Relaxed structures from a DFT study of Mo(NH)(PF3)2 adsorbed on Mo/N-terminated β-Mo2N(001)

They can include metastable forms and reference structures, such as a clean host or a free molecule. Learned potentials proposed many of the starting structures, and made any amorphous part.

A slab (F6HMo109N55P2), relaxed in rev-vdW-DF2 with the first 108 atoms held:
173
Lattice="12.7318 0 0 0 12.7318 0 0 0 27.5" pbc="T T F"
Mo 2.132 0 6
Mo 6.376 0 6
Mo 10.62 0 6
Mo 2.132 4.244 6
Mo 6.376 4.244 6
Mo 10.62 4.244 6
Mo 2.132 8.488 6
Mo 6.376 8.488 6
Mo 10.62 8.488 6
N 0.01 0 6.094
N 4.254 0 6.094
N 8.498 0 6.094
N 0.01 4.244 6.094
N 4.254 4.244 6.094
N 8.498 4.244 6.094
N 0.01 8.488 6.094
N 4.254 8.488 6.094
N 8.498 8.488 6.094
Mo 0.01 2.122 6.189
Mo 4.254 2.122 6.189
Mo 8.498 2.122 6.189
Mo 0.01 6.366 6.189
Mo 4.254 6.366 6.189
Mo 8.498 6.366 6.189
Mo 0.01 10.61 6.189
Mo 4.254 10.61 6.189
Mo 8.498 10.61 6.189
Mo 2.132 2.122 7.997
Mo 6.376 2.122 7.997
Mo 10.62 2.122 7.997
Mo 2.132 6.366 7.997
Mo 6.376 6.366 7.997
Mo 10.62 6.366 7.997
Mo 2.132 10.61 7.997
Mo 6.376 10.61 7.997
Mo 10.62 10.61 7.997
N 2.132 0 8.091
N 6.376 0 8.091
N 10.62 0 8.091
N 2.132 4.244 8.091
N 6.376 4.244 8.091
N 10.62 4.244 8.091
N 2.132 8.488 8.091
N 6.376 8.488 8.091
N 10.62 8.488 8.091
Mo 0.01 0 8.185
Mo 4.254 0 8.185
Mo 8.498 0 8.185
Mo 0.01 4.244 8.185
Mo 4.254 4.244 8.185
Mo 8.498 4.244 8.185
Mo 0.01 8.488 8.185
Mo 4.254 8.488 8.185
Mo 8.498 8.488 8.185
Mo 0.01 2.122 9.993
Mo 4.254 2.122 9.993
Mo 8.498 2.122 9.993
Mo 0.01 6.366 9.993
Mo 4.254 6.366 9.993
Mo 8.498 6.366 9.993
Mo 0.01 10.61 9.993
Mo 4.254 10.61 9.993
Mo 8.498 10.61 9.993
N 2.132 2.122 10.088
N 6.376 2.122 10.088
N 10.62 2.122 10.088
N 2.132 6.366 10.088
N 6.376 6.366 10.088
N 10.62 6.366 10.088
N 2.132 10.61 10.088
N 6.376 10.61 10.088
N 10.62 10.61 10.088
Mo 2.132 0 10.182
Mo 6.376 0 10.182
Mo 10.62 0 10.182
Mo 2.132 4.244 10.182
Mo 6.376 4.244 10.182
Mo 10.62 4.244 10.182
Mo 2.132 8.488 10.182
Mo 6.376 8.488 10.182
Mo 10.62 8.488 10.182
Mo 0.01 0 11.99
Mo 4.254 0 11.99
Mo 8.498 0 11.99
Mo 0.01 4.244 11.99
Mo 4.254 4.244 11.99
Mo 8.498 4.244 11.99
Mo 0.01 8.488 11.99
Mo 4.254 8.488 11.99
Mo 8.498 8.488 11.99
N 0.01 2.122 12.084
N 4.254 2.122 12.084
N 8.498 2.122 12.084
N 0.01 6.366 12.084
N 4.254 6.366 12.084
N 8.498 6.366 12.084
N 0.01 10.61 12.084
N 4.254 10.61 12.084
N 8.498 10.61 12.084
Mo 2.132 2.122 12.178
Mo 6.376 2.122 12.178
Mo 10.62 2.122 12.178
Mo 2.132 6.366 12.178
Mo 6.376 6.366 12.178
Mo 10.62 6.366 12.178
Mo 2.132 10.61 12.178
Mo 6.376 10.61 12.178
Mo 10.62 10.61 12.178
Mo 10.631 4.258 13.881
N 8.5 0 14.039
N 0.014 12.729 14.045
N 4.257 0.008 14.071
N 0.008 4.243 14.055
N 4.26 4.245 14.079
N 8.517 4.251 14.082
N 0.004 8.486 14.062
Mo 2.129 8.471 14.148
N 4.253 8.49 14.059
N 8.499 8.503 14.06
Mo 10.618 12.658 14.066
Mo 2.132 0.027 14.167
Mo 6.391 0.009 14.161
Mo 0.069 2.122 14.244
Mo 2.117 4.227 14.176
Mo 6.41 4.236 14.184
Mo 6.371 8.487 14.155
Mo 10.618 8.507 14.16
Mo 4.258 2.128 14.277
Mo 8.456 2.133 14.258
Mo 0.041 6.365 14.251
Mo 4.248 6.377 14.262
Mo 8.477 6.384 14.252
Mo 4.26 10.617 14.26
Mo 8.514 10.626 14.275
Mo 12.703 10.603 14.27
N 10.64 4.267 15.879
Mo 0.032 -0.001 16.037
Mo 2.136 2.121 15.993
Mo 6.349 2.133 15.975
Mo 10.645 2.085 15.992
Mo 2.127 6.386 15.977
Mo 6.35 6.39 15.972
Mo 2.129 10.601 15.957
Mo 6.358 10.618 15.97
Mo 10.623 10.611 15.994
Mo 8.502 0.071 16.065
Mo 0.118 4.262 16.077
Mo 4.263 4.28 16.067
Mo 8.417 4.316 16.13
Mo 10.498 6.338 16.059
Mo 4.257 8.534 16.059
Mo 8.498 8.51 16.053
Mo 12.713 8.472 16.055
Mo 4.252 12.701 16.067
N 10.634 12.7 16.221
N 2.136 -0.001 16.334
N 6.378 0.01 16.316
N 2.122 8.49 16.311
N 6.377 8.495 16.324
N 10.609 8.511 16.337
N 2.192 4.259 16.366
N 6.33 4.259 16.385
N 9.408 5.385 17.68
Mo 10.744 3.737 17.899
F 8.718 0.832 18.301
H 8.894 5.908 18.399
F 1.094 2.304 18.714
P 9.933 1.85 18.93
P 12.713 3.416 19.121
F 10.878 0.626 19.33
F 1.006 4.607 19.389
F 9.155 1.887 20.333
F 12.643 2.929 20.638

A slab (F6HMo109N55P2), relaxed in rev-vdW-DF2 with the first 108 atoms held:
173
Lattice="12.7318 0 0 0 12.7318 0 0 0 27.5" pbc="T T F"
Mo 2.132 0 6
Mo 6.376 0 6
Mo 10.62 0 6
Mo 2.132 4.244 6
Mo 6.376 4.244 6
Mo 10.62 4.244 6
Mo 2.132 8.488 6
Mo 6.376 8.488 6
Mo 10.62 8.488 6
N 0.01 0 6.094
N 4.254 0 6.094
N 8.498 0 6.094
N 0.01 4.244 6.094
N 4.254 4.244 6.094
N 8.498 4.244 6.094
N 0.01 8.488 6.094
N 4.254 8.488 6.094
N 8.498 8.488 6.094
Mo 0.01 2.122 6.189
Mo 4.254 2.122 6.189
Mo 8.498 2.122 6.189
Mo 0.01 6.366 6.189
Mo 4.254 6.366 6.189
Mo 8.498 6.366 6.189
Mo 0.01 10.61 6.189
Mo 4.254 10.61 6.189
Mo 8.498 10.61 6.189
Mo 2.132 2.122 7.997
Mo 6.376 2.122 7.997
Mo 10.62 2.122 7.997
Mo 2.132 6.366 7.997
Mo 6.376 6.366 7.997
Mo 10.62 6.366 7.997
Mo 2.132 10.61 7.997
Mo 6.376 10.61 7.997
Mo 10.62 10.61 7.997
N 2.132 0 8.091
N 6.376 0 8.091
N 10.62 0 8.091
N 2.132 4.244 8.091
N 6.376 4.244 8.091
N 10.62 4.244 8.091
N 2.132 8.488 8.091
N 6.376 8.488 8.091
N 10.62 8.488 8.091
Mo 0.01 0 8.185
Mo 4.254 0 8.185
Mo 8.498 0 8.185
Mo 0.01 4.244 8.185
Mo 4.254 4.244 8.185
Mo 8.498 4.244 8.185
Mo 0.01 8.488 8.185
Mo 4.254 8.488 8.185
Mo 8.498 8.488 8.185
Mo 0.01 2.122 9.993
Mo 4.254 2.122 9.993
Mo 8.498 2.122 9.993
Mo 0.01 6.366 9.993
Mo 4.254 6.366 9.993
Mo 8.498 6.366 9.993
Mo 0.01 10.61 9.993
Mo 4.254 10.61 9.993
Mo 8.498 10.61 9.993
N 2.132 2.122 10.088
N 6.376 2.122 10.088
N 10.62 2.122 10.088
N 2.132 6.366 10.088
N 6.376 6.366 10.088
N 10.62 6.366 10.088
N 2.132 10.61 10.088
N 6.376 10.61 10.088
N 10.62 10.61 10.088
Mo 2.132 0 10.182
Mo 6.376 0 10.182
Mo 10.62 0 10.182
Mo 2.132 4.244 10.182
Mo 6.376 4.244 10.182
Mo 10.62 4.244 10.182
Mo 2.132 8.488 10.182
Mo 6.376 8.488 10.182
Mo 10.62 8.488 10.182
Mo 0.01 0 11.99
Mo 4.254 0 11.99
Mo 8.498 0 11.99
Mo 0.01 4.244 11.99
Mo 4.254 4.244 11.99
Mo 8.498 4.244 11.99
Mo 0.01 8.488 11.99
Mo 4.254 8.488 11.99
Mo 8.498 8.488 11.99
N 0.01 2.122 12.084
N 4.254 2.122 12.084
N 8.498 2.122 12.084
N 0.01 6.366 12.084
N 4.254 6.366 12.084
N 8.498 6.366 12.084
N 0.01 10.61 12.084
N 4.254 10.61 12.084
N 8.498 10.61 12.084
Mo 2.132 2.122 12.178
Mo 6.376 2.122 12.178
Mo 10.62 2.122 12.178
Mo 2.132 6.366 12.178
Mo 6.376 6.366 12.178
Mo 10.62 6.366 12.178
Mo 2.132 10.61 12.178
Mo 6.376 10.61 12.178
Mo 10.62 10.61 12.178
Mo 6.363 8.475 13.877
N 4.254 4.236 14.028
N 0.014 0.006 14.06
N 4.261 0.003 14.061
N 8.499 0.006 14.056
Mo 6.37 4.18 14.093
N 8.499 4.244 14.052
N 0.012 4.256 14.065
Mo 2.131 8.479 14.14
N 4.257 8.492 14.071
N 8.483 8.49 14.085
N 12.724 8.491 14.068
Mo 2.139 12.725 14.148
Mo 6.375 0.026 14.155
Mo 2.147 4.253 14.153
Mo 10.618 4.264 14.16
Mo 10.582 8.48 14.191
Mo 8.514 10.619 14.249
Mo 10.625 12.727 14.151
Mo 0.029 2.133 14.259
Mo 4.282 2.129 14.28
Mo 8.474 2.124 14.264
Mo 4.226 6.373 14.257
Mo 8.528 6.383 14.26
Mo 12.725 6.374 14.267
Mo 0.013 10.622 14.258
Mo 4.22 10.602 14.257
N 6.392 8.46 15.881
Mo 8.498 0.022 16.048
Mo 2.131 2.121 15.967
Mo 6.402 2.11 15.996
Mo 10.633 2.124 15.958
Mo 8.52 4.267 16.043
Mo 6.377 6.344 15.958
Mo 2.163 6.376 15.987
Mo 10.619 6.378 15.987
Mo 2.143 10.631 15.968
Mo 6.484 10.572 16.019
Mo 10.644 10.63 15.973
Mo 0.011 0.044 16.058
Mo 12.723 4.217 16.059
Mo 4.282 4.293 16.068
Mo 4.136 8.521 16.126
Mo 12.724 8.523 16.055
Mo 8.569 8.564 16.139
Mo 4.276 12.709 16.054
N 6.404 4.205 16.24
N 2.142 0.005 16.316
N 6.386 0.005 16.332
N 10.621 0.005 16.32
N 2.133 4.239 16.28
N 10.621 4.252 16.336
N 2.066 8.523 16.329
N 10.667 8.501 16.399
N 7.489 9.649 17.692
Mo 6.032 8.178 17.93
F 4.432 4.852 18.221
F 2.759 6.496 18.197
H 7.941 10.191 18.435
P 4.474 6.599 18.502
F 4.165 6.312 20.051
P 6.051 8.549 20.28
F 7 9.735 20.749
F 4.752 9.005 21.058
F 6.536 7.47 21.329

A slab (F6HMo109N55P2), relaxed in rev-vdW-DF2 with the first 108 atoms held:
173
Lattice="12.7318 0 0 0 12.7318 0 0 0 27.5" pbc="T T F"
Mo 2.132 0 6
Mo 6.376 0 6
Mo 10.62 0 6
Mo 2.132 4.244 6
Mo 6.376 4.244 6
Mo 10.62 4.244 6
Mo 2.132 8.488 6
Mo 6.376 8.488 6
Mo 10.62 8.488 6
N 0.01 0 6.094
N 4.254 0 6.094
N 8.498 0 6.094
N 0.01 4.244 6.094
N 4.254 4.244 6.094
N 8.498 4.244 6.094
N 0.01 8.488 6.094
N 4.254 8.488 6.094
N 8.498 8.488 6.094
Mo 0.01 2.122 6.189
Mo 4.254 2.122 6.189
Mo 8.498 2.122 6.189
Mo 0.01 6.366 6.189
Mo 4.254 6.366 6.189
Mo 8.498 6.366 6.189
Mo 0.01 10.61 6.189
Mo 4.254 10.61 6.189
Mo 8.498 10.61 6.189
Mo 2.132 2.122 7.997
Mo 6.376 2.122 7.997
Mo 10.62 2.122 7.997
Mo 2.132 6.366 7.997
Mo 6.376 6.366 7.997
Mo 10.62 6.366 7.997
Mo 2.132 10.61 7.997
Mo 6.376 10.61 7.997
Mo 10.62 10.61 7.997
N 2.132 0 8.091
N 6.376 0 8.091
N 10.62 0 8.091
N 2.132 4.244 8.091
N 6.376 4.244 8.091
N 10.62 4.244 8.091
N 2.132 8.488 8.091
N 6.376 8.488 8.091
N 10.62 8.488 8.091
Mo 0.01 0 8.185
Mo 4.254 0 8.185
Mo 8.498 0 8.185
Mo 0.01 4.244 8.185
Mo 4.254 4.244 8.185
Mo 8.498 4.244 8.185
Mo 0.01 8.488 8.185
Mo 4.254 8.488 8.185
Mo 8.498 8.488 8.185
Mo 0.01 2.122 9.993
Mo 4.254 2.122 9.993
Mo 8.498 2.122 9.993
Mo 0.01 6.366 9.993
Mo 4.254 6.366 9.993
Mo 8.498 6.366 9.993
Mo 0.01 10.61 9.993
Mo 4.254 10.61 9.993
Mo 8.498 10.61 9.993
N 2.132 2.122 10.088
N 6.376 2.122 10.088
N 10.62 2.122 10.088
N 2.132 6.366 10.088
N 6.376 6.366 10.088
N 10.62 6.366 10.088
N 2.132 10.61 10.088
N 6.376 10.61 10.088
N 10.62 10.61 10.088
Mo 2.132 0 10.182
Mo 6.376 0 10.182
Mo 10.62 0 10.182
Mo 2.132 4.244 10.182
Mo 6.376 4.244 10.182
Mo 10.62 4.244 10.182
Mo 2.132 8.488 10.182
Mo 6.376 8.488 10.182
Mo 10.62 8.488 10.182
Mo 0.01 0 11.99
Mo 4.254 0 11.99
Mo 8.498 0 11.99
Mo 0.01 4.244 11.99
Mo 4.254 4.244 11.99
Mo 8.498 4.244 11.99
Mo 0.01 8.488 11.99
Mo 4.254 8.488 11.99
Mo 8.498 8.488 11.99
N 0.01 2.122 12.084
N 4.254 2.122 12.084
N 8.498 2.122 12.084
N 0.01 6.366 12.084
N 4.254 6.366 12.084
N 8.498 6.366 12.084
N 0.01 10.61 12.084
N 4.254 10.61 12.084
N 8.498 10.61 12.084
Mo 2.132 2.122 12.178
Mo 6.376 2.122 12.178
Mo 10.62 2.122 12.178
Mo 2.132 6.366 12.178
Mo 6.376 6.366 12.178
Mo 10.62 6.366 12.178
Mo 2.132 10.61 12.178
Mo 6.376 10.61 12.178
Mo 10.62 10.61 12.178
Mo 10.606 12.719 13.879
N 8.498 8.479 14.027
N 4.238 0.003 14.069
N 8.501 0.003 14.069
N 12.727 0.002 14.085
N 4.258 4.25 14.06
Mo 6.383 4.237 14.148
N 8.505 4.247 14.062
N 0.011 4.251 14.056
Mo 10.613 8.423 14.09
N 0.011 8.488 14.051
N 4.256 8.5 14.065
Mo 6.377 12.723 14.145
Mo 0.025 2.131 14.25
Mo 2.137 4.239 14.151
Mo 10.619 4.27 14.156
Mo 2.13 8.509 14.16
Mo 6.391 8.497 14.152
Mo 2.094 12.723 14.19
Mo 4.257 2.134 14.258
Mo 8.464 2.115 14.257
Mo 4.274 6.376 14.259
Mo 8.526 6.373 14.281
Mo 12.717 6.368 14.264
Mo 0.04 10.627 14.26
Mo 4.237 10.617 14.268
Mo 8.469 10.616 14.257
N 10.628 12.71 15.882
Mo 2.156 2.142 15.972
Mo 6.387 2.143 15.969
Mo 10.73 2.085 16.023
Mo 0.01 4.265 16.048
Mo 2.145 6.367 15.958
Mo 6.375 6.365 15.967
Mo 10.646 6.355 15.997
Mo 0.032 8.511 16.043
Mo 2.132 10.622 15.987
Mo 6.406 10.62 15.988
Mo 10.623 10.589 15.964
Mo 4.235 0.035 16.056
Mo 8.378 0.031 16.12
Mo 0.081 0.074 16.138
Mo 8.52 4.22 16.054
Mo 4.255 4.288 16.058
Mo 4.235 8.46 16.059
Mo 8.526 8.538 16.069
N 10.648 8.451 16.239
N 6.307 0.036 16.332
N 2.133 4.249 16.32
N 6.386 4.249 16.315
N 10.629 4.25 16.333
N 2.133 8.495 16.337
N 6.377 8.483 16.279
N 2.177 0.012 16.398
N 11.74 1.154 17.693
Mo 10.297 12.402 17.931
F 8.671 9.092 18.22
F 7.006 10.744 18.197
H 12.201 1.687 18.437
P 8.718 10.843 18.502
F 8.409 10.555 20.05
P 10.462 12.633 20.294
F 11.525 0.981 20.776
F 9.252 0.393 21.183
F 10.928 11.451 21.234

A slab (F6HMo109N55P2), relaxed in rev-vdW-DF2 with the first 108 atoms held:
173
Lattice="12.7318 0 0 0 12.7318 0 0 0 27.5" pbc="T T F"
Mo 2.132 0 6
Mo 6.376 0 6
Mo 10.62 0 6
Mo 2.132 4.244 6
Mo 6.376 4.244 6
Mo 10.62 4.244 6
Mo 2.132 8.488 6
Mo 6.376 8.488 6
Mo 10.62 8.488 6
N 0.01 0 6.094
N 4.254 0 6.094
N 8.498 0 6.094
N 0.01 4.244 6.094
N 4.254 4.244 6.094
N 8.498 4.244 6.094
N 0.01 8.488 6.094
N 4.254 8.488 6.094
N 8.498 8.488 6.094
Mo 0.01 2.122 6.189
Mo 4.254 2.122 6.189
Mo 8.498 2.122 6.189
Mo 0.01 6.366 6.189
Mo 4.254 6.366 6.189
Mo 8.498 6.366 6.189
Mo 0.01 10.61 6.189
Mo 4.254 10.61 6.189
Mo 8.498 10.61 6.189
Mo 2.132 2.122 7.997
Mo 6.376 2.122 7.997
Mo 10.62 2.122 7.997
Mo 2.132 6.366 7.997
Mo 6.376 6.366 7.997
Mo 10.62 6.366 7.997
Mo 2.132 10.61 7.997
Mo 6.376 10.61 7.997
Mo 10.62 10.61 7.997
N 2.132 0 8.091
N 6.376 0 8.091
N 10.62 0 8.091
N 2.132 4.244 8.091
N 6.376 4.244 8.091
N 10.62 4.244 8.091
N 2.132 8.488 8.091
N 6.376 8.488 8.091
N 10.62 8.488 8.091
Mo 0.01 0 8.185
Mo 4.254 0 8.185
Mo 8.498 0 8.185
Mo 0.01 4.244 8.185
Mo 4.254 4.244 8.185
Mo 8.498 4.244 8.185
Mo 0.01 8.488 8.185
Mo 4.254 8.488 8.185
Mo 8.498 8.488 8.185
Mo 0.01 2.122 9.993
Mo 4.254 2.122 9.993
Mo 8.498 2.122 9.993
Mo 0.01 6.366 9.993
Mo 4.254 6.366 9.993
Mo 8.498 6.366 9.993
Mo 0.01 10.61 9.993
Mo 4.254 10.61 9.993
Mo 8.498 10.61 9.993
N 2.132 2.122 10.088
N 6.376 2.122 10.088
N 10.62 2.122 10.088
N 2.132 6.366 10.088
N 6.376 6.366 10.088
N 10.62 6.366 10.088
N 2.132 10.61 10.088
N 6.376 10.61 10.088
N 10.62 10.61 10.088
Mo 2.132 0 10.182
Mo 6.376 0 10.182
Mo 10.62 0 10.182
Mo 2.132 4.244 10.182
Mo 6.376 4.244 10.182
Mo 10.62 4.244 10.182
Mo 2.132 8.488 10.182
Mo 6.376 8.488 10.182
Mo 10.62 8.488 10.182
Mo 0.01 0 11.99
Mo 4.254 0 11.99
Mo 8.498 0 11.99
Mo 0.01 4.244 11.99
Mo 4.254 4.244 11.99
Mo 8.498 4.244 11.99
Mo 0.01 8.488 11.99
Mo 4.254 8.488 11.99
Mo 8.498 8.488 11.99
N 0.01 2.122 12.084
N 4.254 2.122 12.084
N 8.498 2.122 12.084
N 0.01 6.366 12.084
N 4.254 6.366 12.084
N 8.498 6.366 12.084
N 0.01 10.61 12.084
N 4.254 10.61 12.084
N 8.498 10.61 12.084
Mo 2.132 2.122 12.178
Mo 6.376 2.122 12.178
Mo 10.62 2.122 12.178
Mo 2.132 6.366 12.178
Mo 6.376 6.366 12.178
Mo 10.62 6.366 12.178
Mo 2.132 10.61 12.178
Mo 6.376 10.61 12.178
Mo 10.62 10.61 12.178
Mo 6.39 8.475 13.879
N 8.498 4.235 14.027
N 0.006 0.006 14.059
N 4.253 0.007 14.057
N 8.49 0.003 14.062
N 4.253 4.244 14.051
Mo 6.382 4.178 14.089
N 0.008 4.256 14.065
N 0.026 8.491 14.07
N 4.269 8.49 14.084
N 8.495 8.491 14.069
Mo 10.618 8.479 14.146
Mo 10.613 12.724 14.148
Mo 6.377 0.026 14.156
Mo 2.134 4.265 14.16
Mo 10.605 4.253 14.152
Mo 2.17 8.479 14.19
Mo 4.239 10.619 14.25
Mo 2.127 12.726 14.151
Mo 4.279 2.124 14.264
Mo 8.469 2.129 14.281
Mo 12.722 2.132 14.259
Mo 0.027 6.373 14.268
Mo 4.224 6.383 14.26
Mo 8.527 6.372 14.257
Mo 0.007 10.622 14.258
Mo 8.532 10.603 14.257
N 6.37 8.468 15.882
Mo 4.254 0.021 16.049
Mo 2.119 2.123 15.958
Mo 6.35 2.111 15.997
Mo 10.621 2.121 15.967
Mo 4.232 4.267 16.043
Mo 6.373 6.345 15.966
Mo 2.132 6.377 15.987
Mo 10.59 6.376 15.988
Mo 2.108 10.63 15.972
Mo 6.266 10.573 16.024
Mo 10.609 10.631 15.969
Mo 0.009 0.044 16.058
Mo 0.029 4.216 16.059
Mo 8.47 4.294 16.069
Mo 0.029 8.523 16.056
Mo 8.618 8.518 16.118
Mo 4.183 8.562 16.137
Mo 8.476 12.708 16.054
N 6.347 4.207 16.238
N 2.131 0.005 16.32
N 6.366 0.007 16.334
N 10.61 0.005 16.315
N 10.619 4.239 16.279
N 2.131 4.251 16.337
N 10.69 8.523 16.333
N 2.087 8.5 16.398
N 5.254 9.64 17.693
Mo 6.693 8.152 17.931
F 8.326 4.846 18.22
F 9.989 6.501 18.197
H 4.79 10.17 18.437
P 8.277 6.599 18.502
F 8.584 6.31 20.051
P 6.49 8.346 20.294
F 5.402 9.401 20.777
F 6.028 7.141 21.205
F 7.677 8.842 21.213
